Relaxed structures from a DFT study of these cases:
- B in place of one Ta atom 0.8 Å below the Si-terminated TaSi2(10-12) surface
- B in place of one Ta atom 1.2 Å below the Si-terminated TaSi2(10-12) surface
- B in place of one Ta atom 3.3 Å below the Si-terminated TaSi2(10-12) surface
- B in place of one Ta atom 4.2 Å below the Si-terminated TaSi2(10-12) surface

They can include metastable forms, forms that only their symmetry keeps from distorting, and reference structures, such as a clean host or a free molecule. Many lattices were held, and may come from another functional. Learned potentials proposed many of the starting structures, and made any amorphous part.

A slab (1 B, 52 Si and 23 Ta atoms), relaxed in rev-vdW-DF2 with the first 24 atoms held:
76
Lattice="9.6002 0 0 0 10.607 0 0 0 23.9" pbc="T T F"
Si 1.147 6.573 5.538
Si 5.947 6.573 5.538
Si 3.547 10.157 5.5
Si 8.347 10.157 5.5
Si 2.4 2.47 5.988
Si 7.2 2.47 5.988
Si 3.654 5.536 6.361
Si 8.454 5.536 6.361
Ta 1.2 9.047 6.38
Ta 6 9.047 6.38
Ta 0 1.433 6.81
Ta 4.8 1.433 6.81
Ta 1.2 4.425 7.24
Ta 6 4.425 7.24
Si 3.654 7.937 7.259
Si 8.454 7.937 7.259
Si 2.4 0.395 7.632
Si 7.2 0.395 7.632
Si 3.547 3.315 8.12
Si 8.347 3.315 8.12
Si 1.147 6.899 8.082
Si 5.947 6.899 8.082
Si 0 9.819 8.569
Si 4.8 9.819 8.569
Si 1.256 2.273 8.934
Ta 3.587 5.798 8.971
Ta 8.383 5.775 8.983
Si 6.013 2.233 9.058
Ta 2.389 8.774 9.408
Ta 7.185 8.784 9.409
Ta 8.432 1.146 9.799
Ta 3.602 1.165 9.79
Si 1.248 4.662 9.834
Si 6.054 4.639 9.867
Si 4.808 7.769 10.192
Si 9.579 7.756 10.208
Si 6.002 0.218 10.646
Si 1.132 0.063 10.725
Si 8.259 3.63 10.676
Si 3.6 3.651 10.691
Si 2.359 6.578 11.141
Si 7.169 6.59 11.136
Si 3.636 9.603 11.549
Si 8.46 9.663 11.547
Ta 1.203 2.567 11.569
Ta 9.572 5.549 11.971
Ta 4.789 5.621 11.967
Si 3.504 1.361 12.283
Si 8.448 1.497 12.415
Ta 1.165 8.518 12.402
Ta 5.973 8.54 12.403
Si 7.101 4.396 12.753
Si 2.393 4.546 12.777
Si 6.187 0.364 13.154
Si 1.143 0.373 13.348
Si 3.503 7.446 13.293
Si 8.307 7.422 13.27
Si 4.929 3.567 13.715
Si 9.597 3.316 13.789
B 4.737 1.552 13.885
Ta 3.61 9.968 14.117
Ta 8.397 9.879 14.156
Si 1.172 6.464 14.298
Si 5.996 6.452 14.279
Ta 2.418 2.353 14.424
Ta 7.161 2.35 14.491
Ta 3.583 5.318 14.941
Ta 8.388 5.276 14.904
Si 1.246 8.939 15.044
Si 6.003 9.01 15.054
Si 0.049 1.348 15.335
Si 5.248 0.816 15.75
Si 1.185 4.359 15.695
Si 4.005 7.729 15.689
Si 8.737 7.696 15.67
Si 5.948 4.41 15.768
